Relaxed structures from a DFT study of an interstitial O2 molecule in amorphous In-Ga oxide (In:Ga = 3:1)

They can include metastable forms and reference structures, such as a clean host or a free molecule. Learned potentials proposed many of the starting structures, and made any amorphous part.

A periodic cell (Ga18In54O110, net moment 2 μB), relaxed in r2SCAN:
182
Lattice="13.2113 0 0 0 13.2113 0 0 0 13.2113" pbc="T T T"
In 5.126 2.621 0.09
In 6.241 7.66 0.18
O 12.36 11.536 0.214
O 1.779 12.094 0.172
O 11.606 1.137 0.412
O 0.981 1.447 0.581
O 3.083 3.363 0.645
O 9.545 3.623 0.635
O 12.118 8.785 0.571
In 8.51 9.989 0.639
In 7.79 0.454 0.729
In 5.428 11.156 0.757
O 7.619 6.076 0.898
O 1.555 7.047 1.136
In 2.747 0.385 1.243
O 12.213 5.489 1.153
In 0.705 10.583 1.238
In 3.274 8.345 1.345
In 10.848 12.41 1.345
O 5.85 4.054 1.397
O 7.319 11.702 1.561
Ga 12.854 1.719 1.848
O 7.558 8.469 1.842
O 5.014 7.095 1.869
O 6.586 1.593 2.002
O 10.169 7.116 1.956
O 4.787 9.702 2.004
O 4.388 12.471 2.116
O 9.265 0.219 2.235
Ga 0.316 6.243 2.218
In 10.686 4.6 2.284
O 9.801 10.586 2.253
Ga 2.648 3.414 2.384
Ga 5.077 5.366 2.445
Ga 8.428 6.729 2.455
In 11.182 8.981 2.578
O 2.196 9.889 2.581
O 12.18 0.184 2.821
O 3.621 1.816 2.827
O 11.635 2.791 2.791
In 7.25 3.365 2.992
O 3.369 4.966 3.006
O 12.754 10.39 3.041
O 1.068 2.604 3.059
O 8.79 4.856 3.116
O 12.789 7.662 3.188
O 1.745 12.767 3.176
Ga 8.487 11.829 3.293
In 6.162 8.911 3.358
In 5.407 0.609 3.459
O 0.781 5.287 3.738
In 3.342 11.312 3.687
O 6.131 4.934 3.907
In 10.576 1.115 4.015
In 1.048 8.943 4.125
O 8.15 7.293 4.215
O 2.861 7.854 4.236
In 13.169 12.071 4.172
O 8.798 2.352 4.253
O 7.078 12.732 4.343
In 2.289 1.232 4.36
O 11.262 5.05 4.398
O 7.837 10.107 4.444
O 9.856 12.319 4.467
In 12.976 3.599 4.576
O 10.69 8.681 4.642
O 4.912 10.391 4.721
O 5.979 2.208 4.804
In 2.535 5.842 4.796
O 5.632 7.671 4.898
In 11.867 6.962 5.021
O 3.877 13.171 5.009
Ga 8.932 8.708 5.099
O 1.407 10.82 5.219
In 9.701 3.948 5.411
O 3.073 3.859 5.544
In 6.859 6.143 5.489
O 11.4 2.504 5.553
In 7.678 1.204 5.735
O 0.465 7.698 5.747
O 12.14 12.955 5.697
O 1.085 1.99 5.8
Ga 4.829 3.27 5.782
In 4.143 8.652 5.824
In 6.644 11.144 5.919
O 8.697 5.531 6.477
In 10.275 12.037 6.45
O 0.51 4.48 6.555
O 5.821 4.566 6.598
O 3.208 6.681 6.726
O 9.383 0.621 6.808
O 8.89 8.389 6.941
O 6.311 13.082 6.941
In 12.699 1.231 7.048
O 8.47 2.901 6.982
O 11.313 6.345 6.968
In 4.25 0.132 7.143
Ga 1.952 3.284 7.098
O 4.134 2.173 7.199
O 5.662 9.764 7.284
In 1.363 10.961 7.307
O 2.967 9.34 7.38
O 8.308 11.234 7.424
In 1.529 7.851 7.491
Ga 12.643 5.344 7.742
O 6.356 6.831 7.666
Ga 9.673 6.846 7.697
O 11.235 10.893 7.799
O 3.184 11.807 7.843
In 4.571 5.688 7.987
In 7.623 4.469 8.1
O 0.439 12.699 8.181
Ga 9.575 1.841 8.267
O 0.324 9.425 8.334
O 1.012 2.153 8.403
Ga 6.496 8.481 8.371
O 11.398 1.834 8.544
O 2.945 4.248 8.495
In 9.561 9.838 8.556
O 0.538 6.507 8.738
Ga 4.14 10.34 8.681
In 7.223 12.614 8.815
O 11.872 4.525 9.137
O 5.863 4.283 9.189
O 8.857 5.942 9.163
O 10.468 7.944 9.205
In 4.381 2.684 9.297
O 5.341 11.655 9.447
Ga 1.546 0.42 9.494
O 8.803 0.642 9.504
O 3.362 0.815 9.604
O 8.797 3.235 9.554
O 7.823 9.024 9.584
In 12.434 11.371 9.593
O 6.036 1.28 9.691
In 12.513 8.068 9.743
O 5.213 8.842 9.713
In 12.774 2.799 10
O 4.077 6.325 10.018
In 2.025 5.513 10.071
O 3.005 9.781 10.123
In 10.197 4.606 10.317
O 10.363 10.678 10.323
O 1.167 12.101 10.615
In 8.703 7.471 10.787
Ga 3.707 8.113 10.804
O 7.614 11.922 10.799
In 7.628 2.001 10.892
O 1.911 7.407 10.94
In 6.321 10.301 10.857
O 11.712 12.931 10.877
O 0.839 1.422 10.986
O 1.077 4.039 11.049
O 12.859 9.694 11.022
In 9.643 12.573 11.041
In 4.848 0.085 11.061
In 5.632 5.14 11.068
O 4.282 3.434 11.328
O 11.211 3.139 11.417
O 6.806 6.793 11.522
O 12.281 6.933 11.553
In 2.468 10.921 11.727
O 7.107 3.813 12
O 9.55 5.762 11.958
In 2.183 2.648 12.139
O 4.585 11.462 12.096
In 11.188 10.059 12.22
O 9.057 1.167 12.329
In 0.033 13.191 12.324
O 6.343 1.022 12.457
O 9.581 8.56 12.452
O 3.651 1.069 12.633
In 0.661 7.858 12.552
O 4.315 8.223 12.57
O 2.91 5.592 12.711
Ga 10.452 2.317 12.835
O 6.718 9.712 12.793
O 9.687 11.533 12.937
Ga 8.287 4.777 13.04
O 4.096 5.656 12.959
O 1.881 9.439 13.118
In 10.958 6.931 13.192

A periodic cell (Ga18In54O110, net moment 2 μB), relaxed in HSE06:
182
Lattice="13.2113 0 0 0 13.2113 0 0 0 13.2113" pbc="T T T"
In 5.086 2.658 0.053
In 6.238 7.664 0.175
O 12.367 11.538 0.225
O 1.791 12.076 0.201
O 11.603 1.133 0.411
O 0.979 1.422 0.592
O 3.041 3.382 0.636
O 9.569 3.636 0.601
O 12.121 8.803 0.563
In 8.509 9.989 0.639
In 7.777 0.48 0.748
In 5.439 11.155 0.768
O 7.617 6.081 0.88
O 1.559 7.056 1.145
In 2.752 0.371 1.246
O 12.204 5.52 1.166
In 0.705 10.57 1.242
In 3.28 8.352 1.328
In 10.846 12.405 1.334
O 5.835 4.028 1.392
O 7.324 11.722 1.54
Ga 12.851 1.7 1.849
O 4.999 7.079 1.847
O 7.541 8.477 1.832
O 10.157 7.166 1.924
O 4.797 9.693 1.996
O 6.633 1.593 2.07
O 4.394 12.468 2.129
O 9.275 0.216 2.227
Ga 0.318 6.256 2.229
In 10.698 4.587 2.266
O 9.795 10.595 2.258
Ga 2.644 3.403 2.382
Ga 5.085 5.357 2.435
Ga 8.433 6.732 2.435
In 11.188 8.989 2.571
O 2.199 9.875 2.587
O 12.169 0.178 2.831
O 3.602 1.798 2.814
O 11.636 2.788 2.77
In 7.269 3.383 2.981
O 3.394 4.93 3.032
O 12.761 10.389 3.039
O 1.062 2.601 3.068
O 8.809 4.862 3.054
O 12.79 7.668 3.195
O 1.74 12.753 3.197
Ga 8.5 11.843 3.296
In 6.163 8.912 3.358
In 5.409 0.615 3.467
O 0.796 5.283 3.738
In 3.343 11.306 3.678
O 6.173 4.95 3.875
In 10.559 1.135 3.97
In 1.048 8.939 4.136
O 8.139 7.289 4.196
In 13.163 12.059 4.178
In 2.276 1.223 4.35
O 8.799 2.375 4.262
O 2.845 7.846 4.282
O 7.082 12.728 4.348
O 11.264 5.04 4.395
O 7.834 10.101 4.449
O 9.853 12.357 4.482
In 12.976 3.6 4.576
O 10.678 8.659 4.617
O 4.902 10.393 4.723
O 5.967 2.188 4.84
In 2.554 5.825 4.796
O 5.631 7.681 4.895
In 11.857 6.959 5.016
O 3.872 13.18 4.992
Ga 8.927 8.694 5.087
O 1.393 10.807 5.235
In 9.723 3.936 5.43
O 11.407 2.48 5.518
In 6.852 6.145 5.477
O 3.076 3.849 5.576
In 7.683 1.202 5.728
O 0.432 7.71 5.748
O 12.177 12.909 5.74
O 1.097 1.974 5.805
Ga 4.823 3.244 5.827
In 4.147 8.658 5.826
In 6.659 11.134 5.925
O 8.685 5.521 6.459
In 10.28 12.058 6.457
O 0.486 4.456 6.567
O 5.812 4.574 6.58
O 3.197 6.666 6.731
O 9.345 0.606 6.835
O 8.91 8.385 6.927
O 6.315 13.063 6.944
In 12.716 1.215 7.048
O 8.493 2.903 6.981
O 11.299 6.317 6.954
In 4.263 0.11 7.092
Ga 1.938 3.282 7.108
O 4.153 2.139 7.233
O 5.665 9.769 7.285
In 1.369 10.959 7.317
O 2.979 9.334 7.386
O 8.304 11.229 7.434
In 1.527 7.852 7.462
Ga 12.638 5.35 7.749
O 6.335 6.841 7.655
Ga 9.675 6.847 7.692
O 11.213 10.91 7.812
O 3.188 11.82 7.842
In 4.569 5.683 7.977
In 7.632 4.463 8.082
O 0.448 12.681 8.221
Ga 9.572 1.83 8.277
O 0.339 9.41 8.309
O 1.006 2.141 8.407
Ga 6.482 8.482 8.375
O 11.4 1.837 8.518
O 2.951 4.237 8.498
In 9.556 9.836 8.554
O 0.541 6.517 8.727
Ga 4.14 10.35 8.69
In 7.219 12.61 8.82
O 11.873 4.533 9.149
O 8.861 5.937 9.15
O 5.869 4.277 9.16
O 10.477 7.946 9.192
In 4.381 2.676 9.313
Ga 1.543 0.421 9.529
O 8.79 0.641 9.521
O 8.793 3.229 9.547
O 5.341 11.653 9.462
O 7.823 9.008 9.574
In 12.4 11.396 9.592
O 3.344 0.843 9.687
O 6.032 1.279 9.726
In 12.52 8.09 9.73
O 5.216 8.853 9.723
In 12.77 2.806 9.988
O 4.085 6.321 10.009
In 2.032 5.517 10.052
O 3.021 9.795 10.145
In 10.187 4.594 10.306
O 10.326 10.683 10.321
O 1.171 12.119 10.665
In 8.71 7.474 10.779
Ga 3.708 8.114 10.804
O 7.6 11.924 10.8
In 7.628 2.004 10.902
O 1.921 7.396 10.939
In 6.322 10.306 10.858
O 11.69 12.912 10.899
O 0.796 1.429 11
O 1.106 4.031 11.024
In 5.67 5.147 11.027
O 12.824 9.735 10.971
In 4.848 0.098 11.086
In 9.621 12.561 11.051
O 4.316 3.462 11.329
O 11.198 3.122 11.392
O 6.815 6.797 11.519
O 12.296 6.984 11.558
In 2.477 10.93 11.743
O 9.574 5.778 11.936
O 7.147 3.842 11.963
O 4.586 11.49 12.124
In 2.147 2.633 12.151
In 11.19 10.063 12.207
O 9.044 1.16 12.341
In 0.026 13.174 12.327
O 9.584 8.569 12.438
O 6.332 1.066 12.489
In 0.685 7.838 12.559
O 4.314 8.215 12.57
O 3.639 1.093 12.651
O 2.925 5.606 12.708
Ga 10.453 2.306 12.819
O 6.719 9.716 12.789
O 9.7 11.511 12.939
Ga 8.311 4.798 13.02
O 4.085 5.625 12.966
O 1.868 9.438 13.11
In 10.964 6.96 13.183

A periodic cell (Ga18In54O110, charge -1, net moment 1 μB), relaxed in r2SCAN:
182
Lattice="13.2113 0 0 0 13.2113 0 0 0 13.2113" pbc="T T T"
In 5.098 2.672 0.03
In 6.2 7.637 0.146
O 12.352 11.544 0.21
O 1.775 12.078 0.19
O 11.596 1.141 0.423
O 0.971 1.44 0.581
O 3.077 3.364 0.626
O 9.536 3.627 0.634
O 12.119 8.793 0.582
In 8.503 9.982 0.643
In 7.778 0.46 0.74
In 5.426 11.152 0.75
O 7.583 6.065 0.895
In 2.747 0.392 1.23
O 12.203 5.489 1.169
O 1.542 7.061 1.19
In 0.677 10.554 1.23
In 3.27 8.332 1.331
O 5.851 4.008 1.421
In 10.845 12.408 1.35
O 7.315 11.701 1.563
O 7.547 8.464 1.833
Ga 12.852 1.718 1.853
O 5.037 7.149 1.919
O 6.622 1.574 2.05
O 10.152 7.117 1.954
O 4.744 9.742 2.028
O 4.392 12.486 2.101
O 9.266 0.213 2.242
Ga 0.304 6.238 2.241
In 10.67 4.595 2.294
O 9.793 10.582 2.259
Ga 2.648 3.418 2.363
Ga 5.066 5.375 2.378
Ga 8.406 6.728 2.445
In 11.171 8.978 2.588
O 2.17 9.881 2.577
O 12.182 0.182 2.829
O 3.618 1.822 2.821
O 11.631 2.79 2.8
In 7.23 3.367 3.015
O 3.368 4.972 2.981
O 12.736 10.392 3.043
O 1.067 2.609 3.051
O 8.772 4.857 3.109
O 12.771 7.658 3.206
O 1.753 12.761 3.186
In 6.129 8.88 3.334
Ga 8.482 11.822 3.298
In 5.404 0.609 3.464
In 3.357 11.296 3.643
O 0.78 5.283 3.753
O 6.101 4.962 3.888
In 10.576 1.11 4.022
In 1.047 8.932 4.13
O 8.156 7.283 4.212
O 2.875 7.862 4.225
In 13.177 12.065 4.177
O 8.806 2.357 4.272
In 2.297 1.234 4.358
O 11.256 5.047 4.406
O 7.831 10.103 4.441
O 7.078 12.729 4.353
O 9.851 12.315 4.474
In 12.978 3.596 4.584
O 10.683 8.678 4.652
O 4.899 10.396 4.727
O 5.989 2.223 4.799
In 2.553 5.844 4.773
O 5.664 7.705 4.94
In 11.866 6.959 5.04
O 3.889 13.183 5.008
Ga 8.921 8.704 5.099
O 1.383 10.797 5.232
In 9.707 3.942 5.438
O 3.072 3.86 5.536
In 6.86 6.136 5.481
O 11.404 2.502 5.565
In 7.675 1.205 5.742
O 0.486 7.666 5.746
O 12.135 12.959 5.694
O 1.086 1.993 5.794
Ga 4.828 3.278 5.772
In 4.137 8.659 5.825
In 6.639 11.141 5.915
O 8.701 5.531 6.484
In 10.271 12.04 6.457
O 0.501 4.471 6.564
O 5.829 4.562 6.598
O 3.222 6.662 6.694
O 9.382 0.626 6.812
O 8.905 8.388 6.945
O 6.31 13.084 6.944
In 12.705 1.227 7.047
O 8.462 2.905 7.003
O 11.324 6.341 6.982
Ga 1.951 3.298 7.107
In 4.244 0.13 7.157
O 4.147 2.173 7.179
O 5.669 9.767 7.287
In 1.36 10.92 7.32
O 2.973 9.298 7.403
O 8.315 11.237 7.424
In 1.545 7.795 7.504
O 6.368 6.827 7.673
Ga 9.688 6.849 7.709
Ga 12.657 5.342 7.769
O 11.245 10.898 7.802
O 3.196 11.767 7.788
In 4.569 5.689 7.98
In 7.617 4.486 8.119
O 0.446 12.682 8.182
Ga 9.573 1.843 8.277
O 0.328 9.375 8.312
O 1.01 2.147 8.396
Ga 6.496 8.479 8.378
O 11.397 1.805 8.55
O 2.949 4.246 8.504
In 9.572 9.836 8.558
Ga 4.152 10.341 8.673
O 0.556 6.472 8.771
In 7.223 12.614 8.818
O 11.833 4.494 9.115
O 5.854 4.305 9.211
O 8.869 5.947 9.169
O 10.49 7.948 9.221
In 4.386 2.678 9.265
O 5.341 11.667 9.439
Ga 1.548 0.414 9.49
O 8.799 0.645 9.511
O 3.373 0.775 9.532
O 8.793 3.238 9.567
O 7.828 9.037 9.577
In 12.415 11.394 9.601
O 6.039 1.278 9.684
O 5.216 8.867 9.715
In 12.562 8.06 9.763
In 12.767 2.795 9.997
O 4.075 6.399 9.953
O 3.006 9.816 10.114
In 2.111 5.506 10.206
In 10.192 4.609 10.332
O 10.336 10.7 10.325
O 1.166 12.108 10.629
In 8.713 7.485 10.786
Ga 3.687 8.144 10.799
O 7.596 11.941 10.817
In 7.615 2.009 10.899
O 1.871 7.47 10.898
In 6.313 10.312 10.864
O 11.704 12.949 10.892
O 0.848 1.423 10.976
O 12.834 9.733 10.991
In 4.837 0.098 11.056
O 1.022 4.045 11.05
In 5.577 5.176 11.095
In 9.63 12.582 11.056
O 4.223 3.35 11.266
O 11.204 3.131 11.42
O 6.831 6.825 11.495
O 12.288 6.939 11.577
In 2.463 10.917 11.74
O 7.081 3.815 11.999
O 9.548 5.763 11.972
In 2.185 2.677 12.113
O 4.586 11.471 12.091
In 11.187 10.061 12.217
O 9.045 1.169 12.338
In 0.041 13.196 12.327
O 6.327 1.043 12.467
O 3.096 5.638 12.503
O 9.59 8.568 12.456
O 3.629 1.056 12.616
In 0.697 7.781 12.59
O 4.302 8.31 12.562
Ga 10.444 2.317 12.842
O 6.713 9.712 12.798
O 4.368 5.604 12.852
O 9.682 11.53 12.944
Ga 8.268 4.775 13.037
O 1.854 9.425 13.109
In 10.955 6.939 13.201

A periodic cell (Ga18In54O110, charge -1, net moment 1 μB), relaxed in HSE06:
182
Lattice="13.2113 0 0 0 13.2113 0 0 0 13.2113" pbc="T T T"
In 6.188 7.605 0.129
O 12.36 11.545 0.212
O 1.791 12.062 0.218
O 11.599 1.133 0.42
O 0.976 1.421 0.59
O 3.023 3.463 0.603
O 9.559 3.628 0.596
O 12.111 8.804 0.567
In 8.499 9.971 0.64
In 5.445 11.135 0.748
In 7.765 0.485 0.761
O 7.572 6.051 0.881
In 2.759 0.38 1.224
O 12.177 5.514 1.178
O 1.52 7.056 1.169
In 0.674 10.547 1.232
In 3.26 8.318 1.29
In 10.845 12.391 1.34
O 5.819 3.95 1.472
O 7.321 11.715 1.539
O 7.512 8.458 1.813
Ga 12.853 1.695 1.853
O 5.012 7.157 1.935
O 10.128 7.172 1.915
O 4.717 9.758 2.038
O 6.699 1.56 2.142
O 4.415 12.492 2.091
O 9.283 0.2 2.232
Ga 0.293 6.245 2.242
In 10.678 4.566 2.276
O 9.782 10.579 2.258
Ga 2.647 3.42 2.353
Ga 5.079 5.374 2.384
Ga 8.406 6.72 2.425
In 11.173 8.981 2.578
O 2.154 9.837 2.575
O 12.182 0.171 2.835
O 3.593 1.806 2.783
O 11.635 2.779 2.781
In 7.246 3.38 3.029
O 3.399 4.941 3.023
O 8.794 4.857 3.048
O 12.731 10.393 3.028
O 1.067 2.602 3.056
O 12.769 7.659 3.21
O 1.765 12.714 3.206
In 6.104 8.846 3.315
Ga 8.489 11.825 3.299
In 5.407 0.62 3.468
In 3.395 11.252 3.557
O 0.795 5.271 3.737
O 6.159 4.997 3.864
In 10.567 1.117 3.983
In 1.039 8.921 4.148
O 8.141 7.279 4.189
In 13.172 12.043 4.184
In 2.283 1.211 4.329
O 8.818 2.373 4.288
O 2.857 7.857 4.283
O 11.257 5.031 4.403
O 7.827 10.099 4.436
O 7.079 12.72 4.361
O 9.848 12.342 4.484
In 12.984 3.593 4.578
O 10.671 8.651 4.627
O 4.88 10.401 4.731
O 5.983 2.216 4.832
In 2.558 5.832 4.781
In 11.847 6.95 5.031
O 5.667 7.724 4.955
O 3.896 13.208 4.977
Ga 8.911 8.694 5.077
O 1.311 10.758 5.266
O 11.419 2.478 5.533
In 9.734 3.923 5.46
In 6.856 6.146 5.48
O 3.078 3.858 5.576
In 7.681 1.195 5.732
O 0.461 7.635 5.741
O 12.163 12.925 5.724
O 1.106 1.971 5.792
Ga 4.822 3.251 5.82
In 4.138 8.674 5.834
In 6.652 11.126 5.913
O 8.69 5.517 6.465
In 10.275 12.058 6.458
O 0.479 4.446 6.573
O 5.82 4.571 6.585
O 3.21 6.655 6.71
O 9.352 0.612 6.833
O 8.917 8.383 6.921
O 6.311 13.066 6.946
In 12.718 1.217 7.042
O 8.488 2.903 7.005
O 11.311 6.321 6.972
In 4.252 0.102 7.082
Ga 1.938 3.291 7.109
O 4.161 2.135 7.215
O 5.663 9.774 7.287
In 1.352 10.922 7.336
O 2.973 9.306 7.408
O 8.304 11.237 7.428
In 1.539 7.801 7.473
O 6.347 6.834 7.673
Ga 9.679 6.847 7.693
Ga 12.655 5.35 7.77
O 11.219 10.912 7.81
O 3.182 11.796 7.802
In 4.565 5.68 7.97
In 7.626 4.472 8.101
O 0.442 12.666 8.228
Ga 9.568 1.827 8.289
O 0.33 9.352 8.286
O 1.002 2.136 8.397
Ga 6.472 8.483 8.382
O 11.398 1.813 8.524
O 2.95 4.235 8.501
In 9.553 9.841 8.546
Ga 4.138 10.354 8.685
O 0.558 6.489 8.762
In 7.205 12.609 8.825
O 11.843 4.508 9.129
O 8.875 5.934 9.149
O 5.86 4.285 9.178
O 10.475 7.955 9.203
In 4.373 2.664 9.285
Ga 1.542 0.413 9.528
O 8.779 0.638 9.523
O 5.336 11.657 9.454
O 3.349 0.802 9.636
O 8.786 3.228 9.568
O 7.819 9.032 9.56
In 12.37 11.426 9.601
O 6.028 1.278 9.728
In 12.537 8.083 9.733
O 5.206 8.873 9.722
In 12.765 2.804 9.984
O 4.077 6.38 9.957
O 3.004 9.818 10.136
In 2.108 5.508 10.167
In 10.184 4.594 10.318
O 10.299 10.705 10.316
O 1.161 12.127 10.683
In 8.725 7.493 10.764
Ga 3.688 8.142 10.809
O 7.575 11.943 10.821
In 7.612 2.008 10.913
O 1.906 7.422 10.946
O 12.794 9.76 10.94
In 6.31 10.311 10.864
O 11.674 12.936 10.913
O 0.809 1.439 10.992
O 1.051 4.053 11.035
In 5.633 5.188 11.033
In 4.835 0.121 11.097
In 9.601 12.567 11.067
O 4.211 3.405 11.26
O 11.195 3.115 11.396
O 6.858 6.844 11.468
O 12.281 6.987 11.564
In 2.469 10.927 11.754
O 9.566 5.77 11.947
O 7.107 3.836 11.974
In 2.159 2.678 12.124
O 4.579 11.507 12.117
In 11.182 10.064 12.201
O 9.033 1.156 12.349
In 0.03 13.189 12.331
O 9.589 8.573 12.433
O 6.314 1.103 12.508
O 3.626 1.114 12.646
In 0.684 7.785 12.582
O 4.315 8.354 12.563
O 3.388 5.815 12.719
Ga 10.448 2.299 12.822
O 6.711 9.711 12.792
O 4.67 5.631 12.885
O 9.694 11.5 12.944
Ga 8.293 4.785 13.017
O 1.831 9.425 13.095
In 5.056 2.756 13.197
In 10.948 6.96 13.188

A periodic cell (Ga18In54O110, charge -2), relaxed in r2SCAN:
182
Lattice="13.2113 0 0 0 13.2113 0 0 0 13.2113" pbc="T T T"
In 5.237 2.678 0.054
In 6.273 7.631 0.152
O 12.371 11.479 0.214
O 1.739 12.204 0.158
O 11.716 1.11 0.382
O 3.346 3.765 0.456
O 9.576 3.628 0.599
O 12.104 8.735 0.569
In 8.512 9.974 0.622
In 7.815 0.434 0.683
O 1.119 1.745 0.848
In 5.444 11.161 0.757
O 7.684 6.069 0.868
O 12.147 5.548 1.023
O 1.584 7.028 0.987
In 3.287 8.306 1.232
In 2.752 0.433 1.273
In 0.782 10.665 1.274
In 10.851 12.372 1.331
O 5.888 4.098 1.442
O 7.337 11.687 1.537
O 5.024 7.089 1.817
O 7.55 8.465 1.812
O 6.56 1.6 1.905
O 10.159 7.124 1.923
O 4.805 9.66 1.933
Ga 12.897 1.74 2.025
Ga 0.303 6.268 2.014
O 4.406 12.49 2.08
O 9.255 0.207 2.196
Ga 2.833 3.636 2.167
O 1.028 4.124 2.176
In 10.707 4.667 2.243
O 9.813 10.559 2.239
Ga 5.157 5.431 2.51
Ga 8.436 6.735 2.455
In 11.241 8.941 2.564
O 2.254 9.849 2.572
O 3.5 1.974 2.744
O 11.494 2.789 2.687
O 12.089 0.125 2.783
In 7.248 3.367 2.957
O 12.779 10.438 3.039
O 8.829 4.862 3.136
O 1.786 12.777 3.087
O 3.491 5.025 3.171
O 12.9 7.571 3.204
In 6.154 8.908 3.348
Ga 8.499 11.802 3.3
In 5.449 0.607 3.389
O 0.779 4.967 3.393
In 3.338 11.345 3.701
O 0.536 2.016 3.793
In 10.477 1.16 3.914
O 6.25 4.976 3.909
In 1.007 9.082 4.114
O 8.652 2.329 4.199
O 8.064 7.346 4.184
In 0.006 12.209 4.162
O 7.09 12.733 4.309
In 2.348 1.3 4.388
O 11.285 5.138 4.351
O 7.832 10.124 4.433
O 9.879 12.338 4.442
O 2.615 7.804 4.493
O 10.67 8.61 4.555
O 5.924 2.227 4.729
In 12.727 3.59 4.668
O 4.914 10.347 4.69
O 5.503 7.613 4.805
O 3.989 13.165 4.844
In 2.505 5.72 4.919
In 12.021 7.044 5.138
Ga 8.944 8.716 5.058
O 1.542 11.018 5.158
In 9.581 4.013 5.279
O 11.095 2.513 5.475
O 2.997 3.659 5.542
In 6.819 6.2 5.515
In 7.583 1.215 5.745
O 12.196 13.058 5.731
Ga 4.825 3.256 5.783
O 0.594 5.959 5.934
In 4.108 8.627 5.853
O 0.038 8.651 5.889
In 6.593 11.162 5.916
O 1.933 1.199 6.41
O 8.667 5.549 6.435
In 10.324 12.122 6.42
O 5.781 4.587 6.56
O 0.274 3.514 6.716
O 9.236 0.568 6.84
O 3.295 6.63 6.75
O 8.934 8.375 6.892
O 6.18 13.066 6.909
In 4.016 0.172 6.993
O 8.418 2.893 6.952
O 11.335 6.223 6.973
In 12.909 1.188 7.153
Ga 2.097 2.974 7.21
In 1.395 7.733 7.167
O 4.373 2.182 7.273
O 5.6 9.719 7.269
In 1.34 10.881 7.25
O 2.856 9.246 7.389
O 8.224 11.208 7.424
Ga 12.822 5.178 7.522
O 6.372 6.827 7.65
Ga 9.734 6.832 7.652
O 11.187 10.917 7.748
O 3.204 11.73 7.784
In 4.589 5.645 8.012
In 7.661 4.468 8.082
Ga 9.608 1.834 8.209
O 0.465 12.601 8.241
Ga 6.474 8.471 8.363
O 11.429 1.785 8.505
O 2.947 4.156 8.492
O 0.293 9.53 8.502
In 9.555 9.843 8.497
O 0.591 6.467 8.638
O 1.081 2.01 8.663
Ga 4.119 10.328 8.677
In 7.19 12.647 8.767
O 12.032 4.506 9.075
O 8.911 5.929 9.113
O 5.922 4.303 9.189
O 10.487 7.949 9.157
In 4.467 2.648 9.331
O 8.826 0.645 9.487
O 8.875 3.247 9.525
O 7.83 9.005 9.546
O 5.35 11.612 9.473
Ga 1.574 0.383 9.607
In 12.488 11.263 9.558
O 3.402 0.782 9.684
O 6.102 1.265 9.707
In 12.559 8.008 9.683
O 5.219 8.796 9.719
In 12.832 2.784 10.05
In 1.996 5.513 10.028
O 4.066 6.28 10.016
In 10.329 4.622 10.223
O 3.042 9.783 10.16
O 10.405 10.619 10.29
In 8.744 7.451 10.715
O 7.656 11.903 10.749
O 1.16 12.081 10.667
Ga 3.689 8.075 10.777
In 6.364 10.284 10.814
O 11.738 12.86 10.835
In 7.717 2 10.868
O 1.909 7.384 10.93
In 9.676 12.541 10.977
In 4.884 0.092 11.088
O 1.112 4.059 11.085
In 5.623 5.156 11.072
O 12.893 9.583 11.115
O 0.883 1.423 11.177
O 4.353 3.462 11.295
O 11.243 3.136 11.403
O 6.853 6.762 11.496
O 12.268 6.894 11.487
In 2.496 10.958 11.737
O 9.571 5.737 11.873
O 7.108 3.783 12.019
O 4.572 11.495 12.128
In 2.211 2.742 12.248
In 11.194 10.04 12.208
O 9.127 1.159 12.322
In 13.191 13.171 12.337
O 6.397 1.007 12.414
O 9.561 8.553 12.41
In 0.631 7.949 12.467
O 4.319 8.007 12.531
O 3.702 1.173 12.716
O 6.706 9.698 12.759
Ga 10.53 2.308 12.85
O 9.692 11.516 12.906
Ga 8.335 4.774 12.984
In 10.93 6.941 13.121
O 1.92 9.493 13.12
